Relaxed structures from a DFT study of interstitial H near the interface of HfO2/SiO2 on Si0.75Ge0.25(001) strained to Si

They can include metastable forms and reference structures, such as a clean host or a free molecule. Learned potentials proposed many of the starting structures, and made any amorphous part.

A periodic cell (Ge22H5Hf33O130Si100, charge -1), relaxed in r2SCAN:
290
Lattice="10.8885 0 0 0 10.8885 0 1.0626 -0.3853 38.1647" pbc="T T T"
O 2.885 2.662 0.084
Si 1.623 1.634 0.248
Si 4.073 3.772 0.182
O 8.331 8.087 0.157
Si 9.482 9.239 0.208
Si 2.018 7.034 0.294
Si 4.098 9.357 0.302
Si 7.213 6.939 0.404
Si 7.538 1.773 0.472
Si 9.161 3.54 0.454
Si 0.263 8.111 1.502
Ge 2.842 0.013 1.558
Si 8.527 0.018 1.636
Si 5.697 2.72 1.598
Si 3.094 5.444 1.595
Ge 5.608 8.138 1.644
Ge 0.106 2.693 1.682
Ge 8.319 5.342 1.723
Si 4.315 1.329 2.937
Ge 1.568 4.155 2.949
Si 9.823 6.75 2.949
Si 1.54 9.48 2.98
Ge 7.037 9.579 2.972
Si 9.8 1.273 3.144
Si 6.931 4.044 3.123
Si 4.342 6.747 3.091
Ge 2.945 2.701 4.337
Ge 8.422 8.122 4.341
Si 5.63 0.003 4.375
Si 8.37 2.674 4.411
Si 0.224 5.457 4.407
Si 2.928 8.146 4.364
Si 5.665 5.428 4.501
Si 0.273 10.815 4.459
Si 6.999 1.331 5.745
Si 1.579 6.804 5.743
Si 1.606 1.336 5.792
Si 4.269 4.066 5.773
Si 9.753 4.06 5.766
Si 7.055 6.792 5.811
Si 4.3 9.505 5.761
Si 9.758 9.488 5.765
Ge 8.373 -0.033 7.133
Ge 5.628 2.681 7.132
Si 2.981 0.006 7.155
Si 0.225 2.698 7.151
Ge 2.921 5.442 7.156
Si 8.426 5.437 7.159
Ge 11.085 8.11 7.156
Si 5.673 8.156 7.159
Si 9.751 1.338 8.521
Si 1.556 4.07 8.545
Ge 7.012 4.087 8.53
Si 4.329 6.785 8.54
Ge 1.582 9.533 8.532
Si 4.307 1.337 8.577
Si 9.736 6.767 8.59
Si 7.022 9.502 8.557
Si 5.703 -0.004 9.929
Si 11.051 -0.031 9.905
Ge 8.37 2.669 9.943
Si 2.961 2.759 9.897
Si 5.646 5.435 9.939
Si 11.107 5.416 9.945
Ge 2.975 8.144 9.95
Si 8.374 8.151 9.939
Si 1.565 1.364 11.132
Si 9.711 4.083 11.282
Si 1.573 6.776 11.323
Si 6.996 6.797 11.286
Si 4.383 9.533 11.285
Si 9.708 9.513 11.349
Si 7.012 1.314 11.393
Si 4.321 4.082 11.354
Ge 2.969 0.077 12.512
Ge 11.066 2.629 12.545
Ge 8.343 5.444 12.696
Si 2.988 5.504 12.702
Si 11.108 8.15 12.681
Ge 5.691 8.16 12.746
Si 8.348 -0.053 12.796
Si 5.672 2.702 12.763
Ge 1.571 4.045 13.885
Si 1.653 9.568 13.88
Si 4.296 1.306 14.082
Si 9.774 1.292 14.069
Si 9.752 6.821 14.08
Si 6.99 4.074 14.168
Si 4.243 6.885 14.189
Ge 7.042 9.494 14.347
Si 2.647 2.479 15.238
Si 10.927 5.184 15.236
Si 0.552 0.15 15.302
Si 8.716 2.94 15.331
Si 3.264 8.746 15.362
Si 5.064 10.39 15.403
Si 5.844 5.734 15.454
Si 8.262 7.807 15.629
O 1.577 1.348 15.743
O 9.825 4.073 15.803
O 7.074 6.721 15.891
H 0.806 5.792 16.343
O 3.062 3.284 16.585
O 8.184 2.17 16.673
O 11.192 10.224 16.711
H 5.306 -0.07 16.811
O 2.483 8.638 16.836
O 5.113 5.397 16.874
O 8.906 8.058 17.123
Si 1.28 9.348 17.691
O 6.486 3.549 18.037
Si 2.595 3.364 18.132
Si 7.863 2.705 18.169
O 1.072 3.965 18.246
O 10.032 5.894 18.166
Si 5.32 4.643 18.282
Si 9.79 7.484 18.369
O 11.227 8.229 18.382
O 9.232 3.452 18.66
O 2.678 1.885 18.752
O 3.834 4.2 18.796
Si 10.505 4.478 18.824
O 1.955 10.255 18.849
O 7.438 1.497 19.13
O 5.95 5.569 19.45
Si 2.057 0.746 19.701
O 9.009 7.741 19.793
O 11.442 1.267 20.055
O 6.649 10.075 20.158
Si 7.518 0.549 20.426
O 10.726 4.732 20.391
O 9.115 0.264 20.609
O 2.917 0.568 21.049
Si 6.387 5.198 20.971
Si 10.379 1.038 21.228
O 7.829 4.534 21.235
Si 9.197 8.002 21.39
Hf 5.983 8.813 21.504
O 5.279 4.172 21.601
O 6.388 6.675 21.663
O 10.371 8.962 21.743
O 7.061 1.222 21.812
O 3.241 5.766 21.829
Hf 9.711 4.471 22.006
O 4.126 8.236 21.993
O 10.025 2.426 22.062
O 9.319 6.59 22.238
O 7.861 8.586 22.218
O 2.854 3.146 22.329
O 1.537 7.698 22.328
Si 3.882 4.376 22.36
O 11.03 0.287 22.508
Si 3.008 7.199 22.53
O 5.363 10.301 22.752
Hf 3.15 1.039 22.963
O 11.289 4.822 23.309
Hf 0.686 9.243 23.298
Hf 7.583 6.662 23.5
O 2.578 9.959 23.459
Hf 6.572 0.866 23.708
O 4.898 1.977 23.751
O 1.587 1.819 23.895
O 3.831 4.617 24.014
O 6.467 5.035 23.975
Hf 10.43 1.547 24.136
O 8.856 4.881 24.109
O 8.404 1.994 24.165
O 3.352 7.234 24.204
O 5.873 7.648 24.176
Hf 1.839 3.836 24.344
Hf 4.427 9.224 24.32
O 11.459 7.844 24.836
Hf 10.426 6.049 24.902
O 8.727 7.473 24.949
O 10.628 10.605 24.898
Hf 5.035 5.945 25.143
O 6.225 10.165 25.057
O 3.72 0.343 25.221
Hf 7.493 3.624 25.174
O 10.996 3.081 25.42
O 1.377 5.494 25.629
O 6.578 1.692 25.707
Hf 4.537 2.214 25.891
O 2.713 3.021 26.062
O 5.58 4.03 26.073
Hf 2.157 7.326 26.188
O 3.717 8.786 26.214
O 6.685 6.304 26.477
O 3.756 6.031 26.667
O 8.596 9.78 26.691
O 9.78 6.014 26.765
Hf 6.817 -0.222 26.93
O 1.453 0.782 26.996
Hf 8.295 7.607 26.956
O 1.289 9.131 27.044
Hf 10.518 10.429 26.96
O 7.987 3.787 27.058
Hf 3.014 10.484 27.104
O 9.911 1.46 27.192
Hf 0.935 2.722 27.336
O 4.695 0.902 27.511
O 6.47 8.854 27.735
Hf 6.506 4.946 28.055
O 1.959 6.921 28.24
O 9.976 7.964 28.177
O 10.384 3.934 28.339
O 7.263 1.155 28.353
Hf 8.872 2.519 28.546
O 2.232 3.807 28.48
O 4.899 3.705 28.593
Hf 3.385 5.474 28.669
O 8.015 6.208 28.695
Hf 9.946 5.867 28.92
O 5.212 6.425 29.016
O 10.623 10.345 29.025
O 2.776 9.774 29.067
Hf 0.84 8.526 29.15
Hf 5.588 1.904 29.365
O 0.904 1.888 29.467
O 7.292 3.497 29.55
Hf 5.716 8.379 29.567
O 5.404 10.544 29.858
O 3.702 1.553 30.018
O 11.067 6.944 30.265
O 9.281 1.913 30.427
Hf 2.319 2.981 30.371
O 2.894 5.103 30.547
O 7.338 8.22 30.523
Hf 10.894 0.5 30.736
O 9.509 4.716 30.831
Hf 3.604 10.438 30.752
O 0.886 9.363 31.047
O 4.373 8.532 31.087
O 5.825 2.534 31.367
Hf 7.897 3.258 31.57
O 1.907 0.876 31.734
O 0.993 3.698 31.801
Si 10.515 4.53 32.08
Si 7.661 8.386 32.101
O 7.011 4.946 32.216
O 3.471 3.375 32.261
O 9.121 7.813 32.347
Hf 11.116 7.877 32.303
O 9.845 0.034 32.365
O 2.339 7.21 32.41
O 7.418 9.925 32.501
Hf 2.471 5.177 32.633
O 7.776 1.659 32.724
Si 4.809 2.57 32.655
O 11.181 5.82 32.772
O 4.231 1.05 32.862
O 6.437 7.585 32.899
O 3.09 9.852 32.914
Si 8.397 0.219 33.05
O 9.586 3.637 33.112
O 4.648 5.95 33.103
Hf 3.966 7.979 33.141
Si 2.671 0.526 33.187
Si 6.297 5.939 33.24
O 5.511 3.214 33.974
O 11.137 8.698 34.1
O 1.869 0.967 34.447
O 2.377 5.17 34.581
O 8.363 0.058 34.676
O 7.082 5.857 34.668
Si 9.822 3.412 34.8
O 3.326 7.593 34.985
O 11.228 2.726 35.065
O 8.542 2.594 35.342
O 9.542 4.918 35.337
O 3.631 2.282 35.405
O 9.178 7.472 35.405
Si 5.17 2.647 35.499
Si 10.69 8.109 35.526
O 6.197 1.379 35.648
Si 8.411 6.052 35.595
Si 2.363 6.417 35.606
Si 7.814 1.192 35.686
Si 1.938 2.124 35.726
O 11.738 6.929 35.885
H 1.932 3.344 36.564
O 5.519 3.656 36.757
O 10.776 9.176 36.779
O 1.953 0.974 36.989
O 2.808 5.864 37.067
O 7.838 5.959 37.117
O 8.213 0.744 37.18
H 10.641 3.596 37.276
H 5.825 9.554 37.272
O 4.055 7.871 37.981

A periodic cell (Ge22H5Hf33O130Si100, charge -1), relaxed in r2SCAN:
290
Lattice="10.8885 0 0 0 10.8885 0 1.0626 -0.3853 38.1647" pbc="T T T"
O 2.949 2.703 0.249
Si 4.143 3.813 0.247
O 8.452 8.072 0.187
Si 9.593 9.234 0.21
Si 7.74 1.787 0.438
Si 9.38 3.536 0.441
Si 7.347 6.914 0.439
Si 2.133 7.115 0.376
Si 4.274 9.367 0.4
Si 1.883 1.504 0.549
Si 5.851 2.724 1.555
Si 0.381 8.164 1.566
Si 8.642 0.016 1.655
Ge 8.506 5.325 1.727
Si 3.191 5.483 1.653
Ge 5.762 8.102 1.709
Ge 0.238 2.642 1.757
Ge 3.108 10.845 1.802
Si 4.542 1.375 3.04
Ge 1.691 4.151 2.996
Si 9.96 6.76 2.99
Ge 7.168 9.578 3.017
Si 7.081 4.034 3.114
Si 1.662 9.47 3.092
Si 9.897 1.249 3.202
Si 4.461 6.747 3.154
Ge 3.088 2.717 4.388
Si 3.047 8.126 4.447
Ge 8.55 8.12 4.384
Si 5.797 0.002 4.458
Si 8.48 2.667 4.453
Si 5.803 5.409 4.519
Si 0.343 5.451 4.452
Si 0.387 10.823 4.53
Si 1.73 1.348 5.837
Si 7.139 1.331 5.823
Si 4.404 4.074 5.822
Si 9.861 4.059 5.804
Si 1.694 6.782 5.809
Si 7.169 6.788 5.842
Si 4.418 9.511 5.813
Si 9.875 9.481 5.822
Si 3.087 0.006 7.202
Ge 8.499 -0.041 7.199
Si 0.335 2.7 7.192
Ge 5.738 2.675 7.184
Ge 3.042 5.431 7.212
Si 8.529 5.433 7.197
Ge 0.306 8.097 7.208
Si 5.783 8.149 7.199
Si 4.404 1.339 8.623
Si 9.866 1.339 8.574
Si 1.659 4.066 8.591
Ge 7.111 4.09 8.575
Si 4.433 6.789 8.588
Si 9.831 6.762 8.633
Ge 1.682 9.532 8.575
Si 7.122 9.497 8.601
Si 3.051 2.751 9.946
Si 5.793 -0.008 9.965
Si 11.151 -0.038 9.957
Ge 8.463 2.664 9.982
Si 0.309 5.409 9.982
Si 5.739 5.431 9.985
Ge 3.066 8.142 9.992
Si 8.465 8.143 9.983
Si 1.653 1.36 11.185
Si 9.795 4.08 11.32
Si 7.081 6.796 11.329
Si 4.464 9.54 11.32
Si 7.094 1.312 11.428
Si 4.404 4.081 11.398
Si 1.653 6.773 11.357
Si 9.793 9.508 11.391
Ge 3.052 0.072 12.563
Ge 11.136 2.621 12.585
Ge 8.42 5.435 12.733
Si 3.057 5.5 12.737
Si 11.182 8.136 12.721
Si 8.418 -0.06 12.829
Si 5.747 2.694 12.803
Ge 5.76 8.163 12.771
Ge 1.633 4.045 13.919
Si 1.718 9.561 13.915
Si 4.369 1.308 14.135
Si 9.829 1.291 14.104
Si 9.817 6.813 14.121
Si 7.053 4.078 14.201
Si 4.298 6.905 14.206
Ge 7.097 9.493 14.372
Si 0.599 0.137 15.326
Si 2.695 2.471 15.27
Si 10.987 5.173 15.281
Si 8.765 2.934 15.371
Si 3.316 8.752 15.416
Si 5.882 5.743 15.463
Si 5.129 10.388 15.452
Si 8.301 7.805 15.643
O 1.634 1.327 15.756
O 9.888 4.055 15.838
O 7.118 6.714 15.92
H 0.876 5.777 16.382
O 3.061 3.276 16.625
O 8.202 2.163 16.698
O 11.227 10.213 16.729
O 5.082 5.421 16.846
H 5.393 -0.081 16.858
O 2.525 8.646 16.884
O 8.942 8.094 17.123
Si 1.305 9.349 17.732
O 6.46 3.58 17.966
O 10.028 5.907 18.141
Si 7.825 2.728 18.176
Si 2.57 3.369 18.166
O 1.045 3.966 18.265
Si 5.288 4.66 18.254
Si 9.798 7.496 18.378
O 11.244 8.226 18.407
O 9.189 3.481 18.673
O 2.655 1.902 18.807
O 3.81 4.227 18.796
Si 10.476 4.494 18.829
O 1.954 10.27 18.889
O 7.342 1.561 19.155
O 5.922 5.588 19.41
Si 2.021 0.763 19.754
O 8.978 7.742 19.774
O 11.389 1.272 20.055
O 6.556 10.116 20.135
Si 7.435 0.579 20.432
O 10.672 4.77 20.393
O 9.039 0.295 20.557
Si 6.287 5.235 20.952
O 2.854 0.59 21.111
Si 10.294 1.061 21.206
O 7.727 4.574 21.236
Si 9.116 8.025 21.373
Hf 5.88 8.867 21.492
O 5.16 4.218 21.559
O 6.271 6.722 21.616
O 10.269 9.009 21.721
O 6.997 1.215 21.835
O 3.122 5.801 21.777
O 9.917 2.451 22.031
Hf 9.617 4.493 21.984
O 4.022 8.275 21.964
O 9.237 6.619 22.228
O 7.764 8.606 22.172
O 2.749 3.175 22.326
Si 3.767 4.417 22.331
O 1.437 7.76 22.27
O 10.917 0.318 22.5
Si 2.897 7.235 22.482
O 5.238 10.349 22.739
Hf 3.092 1.101 23.031
O 11.178 4.83 23.294
Hf 11.475 9.286 23.273
Hf 7.461 6.69 23.449
O 2.476 10 23.495
Hf 6.432 0.901 23.733
O 4.827 2.054 23.761
O 1.467 1.845 23.887
O 6.335 5.087 23.911
O 3.697 4.684 23.975
Hf 10.309 1.578 24.118
O 8.732 4.893 24.064
O 5.752 7.683 24.127
O 8.27 2.03 24.158
O 3.223 7.262 24.163
Hf 1.744 3.848 24.337
Hf 4.317 9.248 24.29
Hf 10.299 6.068 24.85
O 11.338 7.855 24.773
O 8.594 7.487 24.906
O 10.483 10.631 24.872
O 6.101 10.166 25.041
Hf 7.361 3.658 25.099
Hf 4.891 5.991 25.103
O 3.632 0.429 25.248
O 10.88 3.097 25.408
O 1.245 5.514 25.605
O 6.449 1.694 25.76
O 2.608 3.036 26.046
O 5.471 4.098 25.976
Hf 2.021 7.338 26.128
Hf 4.471 2.28 26.162
O 3.58 8.785 26.163
O 6.532 6.305 26.421
O 3.621 6.048 26.669
O 9.64 6.02 26.704
O 8.443 9.771 26.662
Hf 6.642 -0.253 26.932
O 1.309 0.785 26.946
Hf 8.128 7.609 26.904
Hf 10.351 10.442 26.922
O 7.858 3.785 27
O 1.117 9.128 26.985
Hf 2.862 10.471 27.033
O 9.779 1.474 27.176
Hf 0.827 2.728 27.314
O 4.628 0.673 27.567
O 6.323 8.787 27.718
Hf 6.318 4.868 27.936
O 9.793 7.972 28.14
O 4.868 3.23 28.179
O 1.76 6.945 28.2
O 10.278 3.937 28.289
O 7.19 1.057 28.388
O 2.187 3.816 28.45
Hf 8.725 2.536 28.501
O 7.829 6.171 28.587
Hf 3.115 5.574 28.724
Hf 9.774 5.883 28.83
O 5.058 6.254 28.996
O 2.621 9.713 28.979
O 10.469 10.356 29.008
Hf 11.549 8.547 29.1
Hf 5.486 1.725 29.394
O 0.86 1.86 29.398
O 7.064 3.439 29.503
Hf 5.601 8.251 29.539
O 5.273 10.399 29.902
O 3.576 1.462 30.059
O 10.918 6.952 30.206
O 9.176 1.961 30.377
Hf 2.229 2.998 30.354
O 7.234 8.163 30.482
O 9.209 4.784 30.625
O 2.776 5.037 30.593
Hf 10.786 0.559 30.68
Hf 3.424 10.306 30.677
O 4.152 8.337 30.971
O 11.737 9.359 30.997
O 5.595 2.631 31.381
Hf 7.673 3.284 31.513
O 11.558 3.683 31.466
O 1.758 0.853 31.831
Si 10.256 4.561 31.813
Si 7.602 8.439 32.034
O 9.751 0.109 32.305
O 6.968 4.977 32.272
O 9.083 7.942 32.29
Hf 11.058 7.871 32.252
O 3.192 3.306 32.373
O 7.326 9.99 32.363
O 10.87 5.804 32.631
O 2.125 6.984 32.562
O 7.613 1.685 32.694
Si 4.608 2.586 32.688
O 3.045 9.764 32.793
O 4.157 1.034 32.904
O 9.341 3.698 32.892
O 6.466 7.642 32.907
Si 8.292 0.256 32.964
Hf 1.978 4.898 32.953
Si 2.646 0.413 33.15
Hf 3.811 7.788 33.065
O 4.704 5.987 33.172
Si 6.312 6.025 33.279
O 5.269 3.219 34.037
O 11.584 3.732 34.126
O 11.111 8.699 34.07
Si 10.04 3.616 34.435
O 8.348 0.021 34.586
O 2.103 0.717 34.617
O 2.683 5.241 34.718
O 7.042 5.936 34.735
O 3.334 7.751 35.018
O 9.606 2.237 35.142
O 9.362 4.805 35.29
O 9.229 7.431 35.437
Si 10.738 8.082 35.5
Si 8.39 1.27 35.593
O 6.993 2.067 35.609
Si 5.51 2.65 35.55
Si 8.395 6.053 35.615
O 4.382 1.499 35.748
Si 2.476 6.521 35.654
O 11.781 6.88 35.805
Si 2.758 1.458 35.916
H 2.217 2.81 36.034
O 5.431 3.713 36.798
O 10.877 9.135 36.773
O 8.613 0.753 37.104
O 2.849 5.998 37.15
O 7.906 5.95 37.17
O 2.426 0.581 37.251
H 10.908 3.555 37.256
H 5.98 9.632 37.395
O 4.192 7.934 38.063

A periodic cell (Ge22H5Hf33O130Si100, net moment 1 μB), relaxed in r2SCAN:
290
Lattice="10.8885 0 0 0 10.8885 0 1.0626 -0.3853 38.1647" pbc="T T T"
O 2.831 2.758 0.091
O 8.212 8.207 0.103
Si 4.045 3.846 0.228
Si 2.131 7.093 0.238
Si 9.453 9.259 0.181
Si 1.577 1.743 0.33
Si 4.129 9.438 0.305
Si 7.182 6.992 0.401
Si 7.499 1.797 0.495
Si 9.124 3.585 0.5
H 10.652 6.689 0.495
Si 0.161 7.955 1.358
Ge 2.786 0.034 1.547
Si 8.528 0.05 1.642
Si 5.661 2.752 1.62
Si 3.084 5.51 1.645
Ge 5.59 8.186 1.67
Ge 0.053 2.76 1.765
Ge 8.28 5.404 1.75
Si 4.262 1.361 2.945
Ge 1.538 4.228 2.989
Si 9.757 6.794 3.024
Si 1.488 9.477 2.963
Ge 7.028 9.624 2.989
Si 6.892 4.088 3.136
Si 4.327 6.809 3.131
Si 9.762 1.298 3.184
Si 5.597 0.042 4.379
Ge 2.911 2.743 4.356
Si 8.332 2.716 4.431
Si 2.891 8.198 4.38
Ge 8.381 8.177 4.399
Si 0.186 5.506 4.451
Si 5.636 5.466 4.527
Si 0.246 10.829 4.468
Si 1.571 1.365 5.803
Si 6.959 1.373 5.759
Si 4.237 4.104 5.794
Si 9.719 4.093 5.79
Si 7.018 6.828 5.845
Si 1.549 6.854 5.769
Si 4.271 9.547 5.775
Si 9.731 9.534 5.802
Si 2.952 0.046 7.169
Ge 8.338 0.014 7.151
Ge 5.595 2.72 7.152
Si 11.082 2.728 7.167
Ge 2.888 5.481 7.173
Si 8.396 5.473 7.182
Si 5.635 8.194 7.181
Ge 11.056 8.15 7.186
Si 9.72 1.376 8.54
Ge 6.983 4.122 8.55
Si 4.278 1.371 8.593
Si 1.526 4.103 8.557
Si 4.296 6.819 8.559
Si 9.708 6.8 8.611
Si 6.993 9.537 8.571
Ge 1.558 9.571 8.551
Si 5.674 0.029 9.942
Si 11.021 0.003 9.92
Si 2.933 2.793 9.909
Ge 8.342 2.704 9.961
Si 11.08 5.447 9.959
Si 5.616 5.469 9.955
Ge 2.945 8.177 9.967
Si 8.345 8.185 9.953
Si 1.537 1.397 11.142
Si 9.686 4.115 11.297
Si 1.545 6.806 11.337
Si 6.969 6.83 11.299
Si 4.358 9.563 11.298
Si 6.986 1.343 11.405
Si 4.293 4.113 11.366
Si 9.68 9.544 11.362
Ge 2.942 0.106 12.518
Ge 11.041 2.659 12.556
Si 2.961 5.533 12.712
Ge 8.318 5.476 12.705
Si 11.08 8.18 12.692
Si 8.321 -0.024 12.808
Si 5.645 2.731 12.772
Ge 5.666 8.191 12.759
Ge 1.548 4.071 13.896
Si 1.63 9.594 13.886
Si 4.272 1.329 14.086
Si 9.754 1.317 14.076
Si 9.729 6.847 14.09
Si 6.969 4.1 14.172
Si 4.221 6.908 14.195
Ge 7.019 9.522 14.361
Si 2.626 2.499 15.241
Si 10.904 5.21 15.244
Si 0.531 0.173 15.311
Si 8.697 2.965 15.33
Si 3.243 8.765 15.363
Si 5.038 10.416 15.412
Si 5.824 5.755 15.457
Si 8.237 7.83 15.636
O 1.554 1.373 15.755
O 9.803 4.098 15.811
O 7.047 6.748 15.899
H 0.786 5.819 16.349
O 3.059 3.301 16.585
O 8.161 2.188 16.667
O 11.172 10.24 16.717
H 5.277 -0.035 16.817
O 2.456 8.639 16.832
O 5.098 5.404 16.877
O 8.885 8.07 17.132
Si 1.259 9.355 17.688
Si 2.585 3.373 18.129
O 6.463 3.546 18.053
Si 7.847 2.711 18.166
O 1.058 3.964 18.237
O 10.02 5.899 18.164
Si 5.302 4.648 18.282
Si 9.773 7.488 18.368
O 11.205 8.241 18.389
O 2.678 1.892 18.747
O 9.216 3.457 18.66
O 3.816 4.213 18.803
Si 10.493 4.479 18.811
O 1.949 10.256 18.842
O 7.437 1.493 19.122
O 5.939 5.575 19.449
Si 2.058 0.748 19.686
O 8.99 7.727 19.797
O 0.557 1.272 20.049
O 6.66 10.062 20.138
Si 7.523 0.538 20.409
O 10.722 4.727 20.382
O 9.12 0.249 20.594
O 2.92 0.559 21.035
Si 6.382 5.182 20.961
Si 10.381 1.025 21.212
O 7.826 4.524 21.231
Si 9.189 7.983 21.389
Hf 5.993 8.791 21.469
O 5.279 4.148 21.589
O 6.38 6.653 21.668
O 10.361 8.945 21.742
O 7.068 1.204 21.801
O 3.245 5.746 21.816
Hf 9.709 4.454 21.987
O 4.142 8.219 22.037
O 10.021 2.408 22.058
O 9.317 6.572 22.241
O 7.85 8.565 22.217
O 2.847 3.129 22.32
Si 3.883 4.354 22.344
O 1.543 7.686 22.304
O 11.034 0.27 22.492
Si 3.006 7.173 22.523
O 5.383 10.269 22.73
Hf 3.143 1.022 22.944
O 11.286 4.804 23.3
Hf 0.687 9.223 23.28
O 2.578 9.943 23.445
Hf 7.575 6.627 23.492
Hf 6.572 0.839 23.689
O 4.898 1.949 23.738
O 1.584 1.801 23.887
O 3.834 4.589 24.002
O 6.464 4.996 23.971
Hf 10.428 1.527 24.114
O 8.854 4.853 24.107
O 8.402 1.97 24.16
O 3.34 7.195 24.199
O 5.873 7.605 24.197
Hf 1.84 3.816 24.325
Hf 4.432 9.182 24.279
O 11.457 7.816 24.814
Hf 10.425 6.021 24.887
O 8.727 7.443 24.943
O 10.629 10.588 24.887
O 6.215 10.135 25.043
Hf 5.033 5.91 25.136
O 3.711 0.325 25.208
Hf 7.497 3.595 25.165
O 10.994 3.062 25.411
O 1.375 5.468 25.62
O 6.575 1.658 25.7
Hf 4.537 2.187 25.874
O 2.711 2.998 26.05
O 5.582 3.999 26.082
Hf 2.151 7.304 26.161
O 3.71 8.76 26.182
O 6.697 6.256 26.473
O 3.754 6.01 26.659
O 8.597 9.757 26.675
O 9.785 5.981 26.762
Hf 6.812 -0.257 26.908
Hf 8.293 7.573 26.936
Hf 10.515 10.406 26.942
O 1.449 0.762 26.998
O 1.274 9.106 27.019
O 7.991 3.742 27.058
Hf 3.014 10.461 27.054
O 9.918 1.44 27.183
Hf 0.933 2.701 27.308
O 4.686 0.875 27.503
O 6.489 8.8 27.702
Hf 6.506 4.901 28.043
O 1.941 6.89 28.222
O 9.968 7.931 28.172
O 7.262 1.119 28.342
O 10.385 3.899 28.353
Hf 8.872 2.48 28.529
O 2.236 3.775 28.469
O 4.901 3.652 28.602
Hf 3.374 5.456 28.642
O 8.017 6.158 28.7
Hf 9.949 5.839 28.902
O 5.22 6.372 28.996
O 2.762 9.71 29.015
O 10.613 10.32 29.025
Hf 0.828 8.497 29.127
Hf 5.596 1.866 29.355
O 0.918 1.851 29.497
Hf 5.765 8.312 29.533
O 7.294 3.453 29.555
O 5.408 10.47 29.806
O 3.726 1.493 30.045
Hf 2.352 2.952 30.349
O 11.064 6.92 30.262
O 9.272 1.864 30.424
O 2.903 5.093 30.528
O 7.38 8.193 30.513
Hf 10.894 0.474 30.736
Hf 3.603 10.35 30.663
O 9.532 4.65 30.887
O 4.396 8.453 31.023
O 0.912 9.346 31.035
O 5.846 2.489 31.391
Hf 7.924 3.225 31.546
O 1.942 0.844 31.75
O 1.049 3.672 31.8
Si 10.57 4.486 32.105
Si 7.708 8.389 32.083
O 3.497 3.363 32.22
O 7.071 4.91 32.223
O 9.167 7.826 32.35
Hf 11.16 7.85 32.287
O 9.877 0.078 32.43
O 2.389 7.194 32.394
O 7.458 9.935 32.459
Hf 2.507 5.168 32.602
Si 4.827 2.586 32.666
O 7.8 1.688 32.781
O 11.228 5.796 32.772
O 3.21 9.823 32.834
O 6.494 7.573 32.895
O 4.257 1.102 33.037
Si 8.403 0.228 33.074
Si 2.744 0.459 33.136
O 4.72 5.926 33.081
Hf 4.056 7.936 33.086
O 9.749 3.568 33.204
Si 6.369 5.921 33.235
O 5.432 3.303 34.002
O 11.197 8.696 34.079
O 1.92 0.76 34.456
O 2.441 5.18 34.564
O 8.254 0.041 34.697
O 7.177 5.824 34.651
Si 9.97 3.412 34.867
O 3.414 7.61 34.94
O 11.498 2.865 35.203
O 8.779 2.483 35.403
O 9.627 4.889 35.413
O 9.264 7.437 35.388
O 3.478 2.522 35.48
Si 5.105 2.775 35.528
Si 10.76 8.111 35.51
Si 1.945 1.941 35.578
Si 8.48 6.037 35.611
Si 2.455 6.441 35.572
Si 7.797 1.217 35.708
O 6.184 1.542 35.658
O 11.837 6.96 35.876
O 5.438 3.762 36.787
O 10.801 9.192 36.752
O 1.844 1.254 37.042
O 2.93 5.885 37.026
O 7.863 5.962 37.113
O 8.121 0.761 37.214
H 10.682 3.628 37.343
H 5.891 9.682 37.319
O 4.154 7.921 37.894
